Relaxed structures: R-3m MoB2(10-14) on P42/mnm RuO2(110)

4 cells of MoB2(10-14) on 5 of RuO2(110), with [1-210] along [1-10]; the film is strained by +5.0% and −0.1% in the plane and −0.7% along its normal. The learned potential PET-MAD placed the film on the substrate, for up to three pairs of terminations. DFT then relaxed up to 6 Å on each side of the interface, with the rest of the substrate held and the rest of the film rigid, and the same atoms of each slab alone.

The interface (80 B, 40 Mo, 80 O and 40 Ru atoms), relaxed in r2SCAN+rVV10:
240
Lattice="0 6.3195 0 -15.5512 0 0 0 0 38.4" pbc="T T F"
O -12.445 0.005 7.652
O -9.335 0.005 7.652
O -6.225 0.005 7.652
O -3.115 0.005 7.652
O -0.004 0.005 7.652
Ru -13.998 0.001 8.744
Ru -10.888 0.001 8.744
Ru -7.778 0.001 8.744
Ru -4.668 0.001 8.744
Ru -1.557 0.001 8.744
O -13.995 1.961 8.776
O -10.885 1.961 8.776
O -7.775 1.961 8.776
O -4.664 1.961 8.776
O -1.554 1.961 8.776
O -13.994 4.363 8.775
O -10.883 4.363 8.775
O -7.773 4.363 8.775
O -4.663 4.363 8.775
O -1.553 4.363 8.775
Ru -15.549 3.162 8.921
Ru -12.439 3.162 8.921
Ru -9.329 3.162 8.921
Ru -6.218 3.162 8.921
Ru -3.108 3.162 8.921
O -12.439 0.001 10.034
O -9.329 0.001 10.034
O -6.219 0.001 10.034
O -3.109 0.001 10.034
O 0.002 0.001 10.034
O -12.442 3.159 10.79
O -9.332 3.159 10.79
O -6.222 3.159 10.79
O -3.111 3.159 10.79
O -0.001 3.159 10.79
Ru -12.44 0.002 11.974
Ru -9.329 0.002 11.974
Ru -6.219 0.002 11.974
Ru -3.109 0.002 11.974
Ru 0.001 0.002 11.974
O -13.995 1.221 11.989
O -10.885 1.221 11.989
O -7.774 1.221 11.989
O -4.664 1.221 11.989
O -1.554 1.221 11.989
Ru -13.996 3.16 12.004
Ru -10.886 3.16 12.004
Ru -7.776 3.16 12.004
Ru -4.666 3.16 12.004
Ru -1.555 3.16 12.004
O -13.994 5.1 11.99
O -10.884 5.1 11.99
O -7.774 5.1 11.99
O -4.664 5.1 11.99
O -1.553 5.1 11.99
O -12.441 3.16 13.223
O -9.331 3.16 13.223
O -6.221 3.16 13.223
O -3.11 3.16 13.223
O 0 3.16 13.223
O -12.441 0 13.924
O -9.331 0 13.924
O -6.221 0 13.924
O -3.11 0 13.924
O 0 0 13.924
O -10.883 1.926 15.138
O -7.774 1.925 15.118
O -4.662 1.928 15.138
Ru -12.437 3.159 15.103
Ru -9.324 3.159 15.101
Ru -6.219 3.159 15.1
Ru -3.108 3.159 15.129
Ru -0.011 3.159 15.123
O -10.883 4.393 15.138
O -7.774 4.394 15.118
O -4.662 4.391 15.138
Ru -14.006 0 15.213
Ru -10.88 0 15.216
Ru -7.787 0 15.178
Ru -4.651 0 15.189
Ru -1.553 0 15.238
O -14 1.927 15.151
O -1.557 1.922 15.156
O -14 4.391 15.151
O -1.557 4.397 15.156
O -9.325 0 16.449
O -6.227 0 16.366
O -12.396 0 16.462
O -3.106 0 16.48
O -0.052 0 16.489
O -12.424 3.16 17
O -9.316 3.16 16.996
O -6.235 3.16 16.982
O -3.087 3.159 17.052
O -0.038 3.16 17.056
Ru -10.874 3.16 18.117
Ru -13.983 3.16 18.187
Ru -7.744 3.16 18.179
Ru -4.725 3.16 18.171
Ru -1.525 3.16 18.218
Ru -6.225 0 18.32
O -13.989 1.268 18.334
O -7.709 1.269 18.294
O -4.743 1.267 18.281
O -13.989 5.052 18.334
O -7.709 5.051 18.294
O -4.743 5.053 18.281
Ru -12.511 0 18.462
Ru -15.46 0 18.612
Ru -9.226 0 18.553
Ru -3.217 0 18.59
O -10.832 1.25 18.594
O -10.832 5.07 18.594
O -1.609 1.252 18.734
O -1.609 5.067 18.734
O -12.407 3.16 19.354
O -6.266 3.16 19.479
O -15.419 3.16 19.601
O -3.298 3.16 19.643
O -9.202 3.16 19.667
B -4.213 0 20.576
Mo -10.21 1.389 20.638
Mo -10.21 4.93 20.638
B -8.442 0 20.683
Mo -2.351 1.481 20.712
B -12.139 3.16 20.699
Mo -2.351 4.839 20.712
B -12.012 0 20.755
B -0.548 0 20.794
B -4.079 3.16 20.834
B -0.598 3.16 20.79
B -8.562 3.16 20.924
B -4.546 1.542 21.44
B -4.546 4.778 21.44
B -12.362 1.575 21.469
Mo -6.326 3.16 21.499
B -12.362 4.745 21.469
Mo -6.316 0 21.625
B -8.173 1.527 21.635
B -8.173 4.793 21.635
Mo -14.122 0 21.674
B -0.38 1.566 21.709
Mo -14.148 3.16 21.738
B -0.38 4.753 21.709
Mo -11.302 0 22.984
Mo -3.513 0 22.982
B -9.506 1.57 22.955
B -5.334 1.586 23.007
B -1.733 1.562 22.954
Mo -11.298 3.16 22.982
Mo -3.518 3.16 23.02
B -9.506 4.749 22.955
B -5.334 4.734 23.007
B -1.733 4.757 22.954
B -13.105 1.583 23.059
B -13.105 4.737 23.059
B -13.457 0.001 23.846
B -5.695 0.001 23.802
B -5.686 3.16 23.808
Mo -15.262 1.585 23.933
Mo -7.486 1.593 23.889
B -13.427 3.16 23.872
Mo -15.262 4.736 23.933
Mo -7.486 4.728 23.889
B -9.315 -0.001 23.977
B -1.539 -0.001 23.986
B -9.315 3.159 23.953
B -1.526 3.159 23.983
B -10.658 3.158 25.218
B -2.882 3.158 25.244
B -10.653 6.317 25.248
B -2.889 6.317 25.23
Mo -12.456 1.575 25.296
Mo -4.69 1.581 25.28
Mo -12.456 4.746 25.296
Mo -4.69 4.74 25.28
B -14.278 0.002 25.384
B -6.5 0.002 25.361
B -14.269 3.162 25.391
B -6.505 3.162 25.361
B -14.628 1.583 26.159
B -6.853 1.583 26.159
Mo -8.666 3.158 26.224
Mo -0.89 3.158 26.224
B -14.628 4.743 26.159
B -6.853 4.743 26.159
Mo -8.666 6.318 26.224
Mo -0.89 6.318 26.224
B -10.475 1.574 26.282
B -2.7 1.574 26.282
B -10.475 4.734 26.282
B -2.7 4.734 26.282
B -11.836 1.584 27.537
B -4.06 1.584 27.537
B -11.836 4.744 27.537
B -4.06 4.744 27.537
Mo -13.642 0.006 27.597
Mo -5.866 0.006 27.597
Mo -13.642 3.166 27.597
Mo -5.866 3.166 27.597
B -15.46 1.582 27.698
B -7.684 1.582 27.698
B -15.46 4.742 27.698
B -7.684 4.742 27.698
B -8.033 0.004 28.494
B -0.257 0.004 28.494
Mo -9.839 1.582 28.523
Mo -2.064 1.582 28.523
B -8.033 3.163 28.494
B -0.257 3.163 28.494
Mo -9.839 4.742 28.523
Mo -2.064 4.742 28.523
B -11.623 0.004 28.578
B -3.848 0.004 28.578
B -11.623 3.164 28.578
B -3.848 3.164 28.578
Mo -14.802 1.586 29.847
Mo -7.027 1.586 29.847
Mo -14.802 4.746 29.847
Mo -7.027 4.746 29.847
B -13.042 0.005 29.977
B -5.266 0.005 29.977
B -13.042 3.165 29.977
B -5.266 3.165 29.977
B -8.686 0.007 30.246
B -0.911 0.007 30.246
B -8.686 3.166 30.246
B -0.911 3.166 30.246
B -12.611 1.584 30.605
B -4.835 1.584 30.605
B -12.611 4.744 30.605
B -4.835 4.744 30.605
Mo -10.894 0.005 30.706
Mo -3.118 0.005 30.706
Mo -10.894 3.164 30.706
Mo -3.118 3.164 30.706
B -9.208 1.586 30.761
B -1.432 1.586 30.761
B -9.208 4.745 30.761
B -1.432 4.745 30.761

The strained slab of R-3m MoB2(10-14) alone (80 B and 40 Mo atoms), relaxed in r2SCAN+rVV10:
120
Lattice="0 6.3195 0 -15.5512 0 0 0 0 23.04" pbc="T T F"
B -11.977 0 6.495
B -4.202 0 6.495
B -11.978 3.16 6.495
B -4.202 3.16 6.495
Mo -10.258 1.58 6.604
Mo -2.482 1.579 6.604
Mo -10.258 4.739 6.604
Mo -2.482 4.739 6.604
B -8.574 0 6.687
B -0.798 0 6.687
B -8.574 3.159 6.687
B -0.798 3.159 6.687
B -12.503 1.58 6.969
B -4.728 1.58 6.969
B -12.503 4.739 6.969
B -4.728 4.739 6.969
B -8.14 1.58 7.296
B -0.365 1.58 7.296
B -8.14 4.739 7.296
B -0.365 4.739 7.296
Mo -14.144 0 7.43
Mo -6.369 0 7.43
Mo -14.144 3.16 7.43
Mo -6.369 3.16 7.43
B -9.572 1.579 8.708
B -1.796 1.579 8.708
B -9.572 4.739 8.708
B -1.796 4.739 8.708
Mo -11.364 0 8.771
Mo -3.589 0 8.771
B -13.147 1.58 8.778
B -5.371 1.58 8.778
Mo -11.364 3.159 8.771
Mo -3.589 3.159 8.771
B -13.147 4.74 8.778
B -5.371 4.74 8.778
B -13.525 0 9.572
B -5.749 0 9.572
B -13.525 3.16 9.572
B -5.749 3.16 9.572
Mo -15.326 1.58 9.702
Mo -7.55 1.58 9.702
B -9.366 3.159 9.738
B -1.59 3.159 9.738
Mo -15.326 4.74 9.702
Mo -7.55 4.74 9.702
B -9.366 6.318 9.738
B -1.59 6.318 9.738
B -10.716 3.157 11.003
B -2.941 3.157 11.003
B -10.716 6.317 11.003
B -2.941 6.317 11.003
B -14.319 0.002 11.135
B -6.544 0.002 11.135
Mo -12.52 1.58 11.05
Mo -4.744 1.58 11.05
B -14.319 3.161 11.135
B -6.544 3.161 11.135
Mo -12.52 4.74 11.05
Mo -4.744 4.74 11.05
B -14.687 1.583 11.918
B -6.912 1.583 11.918
B -14.687 4.743 11.918
B -6.912 4.743 11.918
B -10.534 1.574 12.04
B -2.759 1.574 12.04
Mo -8.725 3.157 11.983
Mo -0.949 3.157 11.983
B -10.534 4.734 12.04
B -2.759 4.734 12.04
Mo -8.725 6.317 11.983
Mo -0.949 6.317 11.983
B -11.895 1.584 13.296
B -4.119 1.584 13.296
B -11.895 4.744 13.296
B -4.119 4.744 13.296
Mo -13.701 0.006 13.356
Mo -5.925 0.006 13.356
Mo -13.701 3.166 13.356
Mo -5.925 3.166 13.356
B -15.519 1.582 13.456
B -7.743 1.582 13.456
B -15.519 4.742 13.456
B -7.743 4.742 13.456
B -11.683 0.003 14.337
B -8.092 0.003 14.253
B -3.907 0.003 14.337
B -0.316 0.003 14.253
Mo -9.898 1.582 14.282
Mo -2.123 1.582 14.282
B -11.683 3.163 14.337
B -8.092 3.163 14.253
B -3.907 3.163 14.337
B -0.316 3.163 14.253
Mo -9.898 4.742 14.282
Mo -2.123 4.742 14.282
Mo -14.861 1.586 15.606
Mo -7.086 1.586 15.606
Mo -14.861 4.745 15.606
Mo -7.086 4.745 15.606
B -13.101 0.004 15.736
B -5.325 0.004 15.736
B -13.101 3.164 15.736
B -5.325 3.164 15.736
B -8.745 0.006 16.005
B -0.97 0.006 16.005
B -8.745 3.166 16.005
B -0.97 3.166 16.005
B -12.67 1.584 16.364
B -4.894 1.584 16.364
B -12.67 4.743 16.364
B -4.894 4.743 16.364
Mo -10.953 0.004 16.464
Mo -3.177 0.004 16.464
B -9.267 1.585 16.52
B -1.491 1.585 16.52
Mo -10.953 3.164 16.464
Mo -3.177 3.164 16.464
B -9.267 4.745 16.52
B -1.491 4.745 16.52
